Relaxed point defects in Ca5Ti2N6 (C2/c)

Each is one defect in a periodic cell, named by the atoms that it adds and removes. Nearby atoms may have rearranged, and its site needn't be the most stable one. Unless it was free, the lattice is the bulk crystal's, which may come from another functional.

One N vacancy (Ca30N35Ti12, net moment 1 μB), relaxed in r2SCAN:
77
Lattice="-10.2405 0 0.1224 25.6013 -9.7491 -0.3061 -13.0859 0 12.629" pbc="T T T"
Ca 15.639 -8.199 -0.12
Ca 10.498 -4.933 -0.03
Ca -4.851 -1.689 0.153
Ti 12.852 -7.098 0.684
Ti 7.739 -3.864 0.768
N 12.96 -9.014 0.907
N 7.862 -5.784 0.974
N 2.712 -2.509 1.046
Ti -7.628 -0.596 0.96
N 19.62 -9.702 1.302
N 14.497 -6.474 1.362
N 16.432 -9.738 1.623
N 11.301 -6.524 1.644
N -0.869 -3.199 1.555
N 6.168 -3.306 1.702
Ca 11.198 -8.82 2.671
Ca 6.1 -5.629 2.723
Ca 0.958 -2.304 2.825
Ca 14.581 -8.707 2.878
Ca 9.547 -5.484 3.029
Ca 18.142 -8.767 3.183
Ca -5.828 -2.273 3.195
Ca 2.742 -5.604 3.399
Ca -2.389 -2.333 3.458
N 19.92 -9.689 4.448
N 7.8 -6.583 4.39
N 2.677 -3.346 4.419
N 4.548 -6.638 4.639
N -12.713 -0.035 4.595
N -0.568 -3.279 4.678
N 1.002 -5.787 5.181
N -4.167 -2.495 5.196
Ti 6.24 -6.826 5.446
Ti 1.095 -3.856 5.368
Ti -14.281 -0.6 5.545
Ca 13.59 -8.176 5.991
Ca 9.114 -8.08 6.206
Ca -1.655 -4.912 6.197
Ca -6.83 -1.694 6.214
Ca 3.961 -4.845 6.257
Ca -11.359 -1.644 6.451
Ti 16.578 -9.224 6.902
Ti 1.202 -5.921 7.1
Ti -3.926 -2.703 7.116
N 6.471 -7.317 7.26
N 1.29 -4.009 7.298
N -14.057 -0.773 7.466
N 2.847 -6.559 7.767
N -2.275 -3.306 7.818
N -0.36 -6.508 8.036
N -17.659 -0.091 8.008
N -5.488 -3.258 8.071
N -10.582 -0.012 8.12
Ca 4.675 -7.479 8.983
Ca -0.463 -4.229 9.081
Ca -15.813 -0.991 9.235
Ca 8.11 -7.555 9.251
Ca -7.248 -4.296 9.44
Ca -12.382 -1.06 9.482
Ca 1.32 -7.477 9.644
Ca -3.801 -4.23 9.693
Ca -8.925 -0.987 9.776
N -3.9 -6.516 10.733
N -9.023 -3.258 10.82
N 3.143 -6.584 10.895
N -14.141 -0.021 10.861
N -12.223 -3.333 11.082
N -17.341 -0.094 11.135
N -0.457 -7.276 11.398
Ti 9.897 -9.191 11.491
N -5.563 -4.022 11.474
N -10.706 -0.759 11.544
Ti -5.457 -5.94 11.678
Ti -10.588 -2.679 11.755
Ca 7.126 -8.105 12.29
Ca -8.227 -4.855 12.488
Ca -13.358 -1.618 12.537
